Relaxed structures from a DFT study of F on O's site in amorphous In-Ga-Zn oxide (In:Ga:Zn = 2:1:1)

They can include metastable forms and reference structures, such as a clean host or a free molecule. Learned potentials proposed many of the starting structures, and made any amorphous part.

A periodic cell (Ga18In36O99Zn18), relaxed in r2SCAN:
171
Lattice="12.999 0 0 0 12.999 0 0 0 12.999" pbc="T T T"
O 7.717 7.231 0.008
In 7.613 9.272 0.049
In 6.619 0.5 0.213
Zn 0.797 1.11 0.151
In 10.317 4.604 0.183
O 7.97 11.834 0.286
O 1.403 2.89 0.405
O 9.647 9.499 0.444
O 0.618 10.278 0.481
O 10.974 12.384 0.631
In 3.471 2.529 0.66
In 0.549 4.711 0.76
O 8.402 4.817 0.814
In 2.273 11.671 0.882
In 10.5 1.353 0.956
In 6.544 3.662 0.967
O 4.586 4.352 1.13
In 12.935 8.171 1.101
O 5.343 1.664 1.341
O 11.66 3.237 1.375
O 12.147 6.156 1.442
Ga 8.055 6.452 1.644
Zn 5.466 10.739 1.581
O 8.456 1.048 1.719
Zn 3.665 8.007 1.735
O 0.659 12.834 1.724
O 1.804 7.735 1.939
In 12.162 11.246 1.919
Ga 8.405 12.147 2.076
O 3.851 11.82 2.157
O 7.501 9.049 2.324
O 11.778 9.218 2.439
O 9.607 6.96 2.453
In 9.632 9.121 2.553
O 6.626 11.982 2.576
O 1.601 4.839 2.685
O 2.955 1.956 2.797
O 6.62 6.464 2.835
O 4.77 9.192 2.78
O 9.797 11.317 2.9
Zn 4.659 0.762 2.988
O 7.31 3.767 2.954
O 10.865 1.247 3.096
Zn 1.409 0.729 3.218
Ga 11.791 2.835 3.187
In 11.276 6.162 3.368
Ga 1.715 6.581 3.378
Ga 6.261 8.244 3.47
In 8.171 2.022 3.606
Ga 2.083 3.374 3.665
Zn 3.722 10.71 3.758
O 0.42 2.414 3.986
O 10.928 4.213 3.953
Ga 6.897 5.116 4.146
O 12.466 11.34 4.082
O 6.162 1.403 4.235
O 0.093 6.835 4.172
O 3.205 6.93 4.344
In 10.649 12.612 4.478
O 9.863 8.779 4.636
O 8.568 0.144 4.678
O 4.519 12.251 4.703
In 6.601 12.309 4.68
O 1.88 0.012 4.88
Zn 11.556 9.724 4.908
O 2.53 9.799 4.886
O 5.529 4.493 5.194
O 5.801 7.826 5.201
O 2.743 3.817 5.274
Zn 3.845 5.421 5.339
O 8.154 5.793 5.319
O 8.994 2.697 5.406
O 7.128 10.452 5.481
In 1.106 11.18 5.502
Zn 5.514 2.619 5.592
O 11.013 6.261 5.707
Zn 9.374 7.257 5.755
Ga 3.412 0.043 5.945
Zn 12.972 1.874 5.886
In 3.793 8.396 5.915
In 10.214 4.277 5.964
Ga 12.705 7.004 5.972
Zn 8.878 9.895 5.964
O 10.389 11.101 6
O 11.605 0.537 6.126
O 12.653 8.807 6.207
Zn 6.864 6.871 6.537
In 8.309 1.109 6.578
O 4.214 1.532 6.704
Zn 2.656 2.819 6.912
O 11.892 3.31 6.987
O 6.587 12.688 6.965
O 0.753 6.09 7.117
O 3.836 6.508 7.07
Ga 6.357 10.783 7.129
O 1.259 1.605 7.231
O 6.814 2.445 7.227
O 8.37 8.232 7.179
O 4.879 9.753 7.216
O 2.702 11.883 7.185
O 0.057 11.359 7.317
Ga 11.267 12.063 7.386
O 9.144 4.56 7.726
O 2.363 8.834 7.777
Zn 0.5 9.473 7.806
O 9.697 0.376 7.884
O 6.439 5.527 7.899
Ga 7.43 3.988 8.021
Zn 11.192 1.804 8.072
O 2.581 4.196 8.338
In 0.095 4.542 8.351
In 4.56 4.926 8.409
In 5.55 0.99 8.465
In 2.257 6.862 8.471
In 1.287 12.944 8.476
In 3.5 10.456 8.625
O 7.357 10.543 8.671
O 10.362 10.86 8.695
O 12.164 0.225 8.981
O 5.004 2.966 9.243
O 11.325 5.375 9.163
In 8.442 8.743 9.245
In 8.706 12.107 9.24
O 4.823 12.064 9.297
Ga 9.712 4.508 9.502
O 12.979 9.141 9.598
O 7.338 0.625 9.724
O 2.719 1.002 9.688
O 10.427 2.72 9.695
O 7.868 3.714 9.836
Ga 11.32 9.796 9.821
O 0.547 3.183 9.86
O 0.834 6.256 9.874
Zn 5.363 7.533 9.946
O 1.926 11.374 9.898
O 3.967 6.258 9.975
In 2.62 2.99 10.104
O 10.302 8.309 10.126
O 7.217 7.371 10.212
O 4.83 9.392 10.24
In 11.595 6.684 10.704
In 6.179 11.045 10.707
Ga 11.656 12.83 10.7
In 8.648 1.942 10.809
Zn 5.897 3.335 10.93
O 9.787 12.944 10.936
O 8.19 10.276 11.042
In 3.457 12.621 11.047
In 11.979 2.945 11.139
O 2.408 8.452 11.141
O 9.48 5.548 11.167
O 11.775 11.019 11.204
In 0.992 10.02 11.305
Ga 7.712 6.111 11.524
Ga 1.462 6.933 11.458
O 3.871 3.409 11.687
O 12.433 1.035 11.827
O 6.214 5.073 11.847
O 5.412 12.617 11.836
O 12.057 4.846 12.042
O 12.843 7.783 12.04
Ga 4.038 9.119 11.97
O 3.079 10.727 12.22
O 7.057 2.338 12.254
O 10.037 2.61 12.341
In 9.795 11.229 12.326
In 4.164 5.515 12.411
O 2.049 5.692 12.615
O 2.656 0.511 12.809
O 5.687 9.98 12.784
O 4.336 7.575 12.991
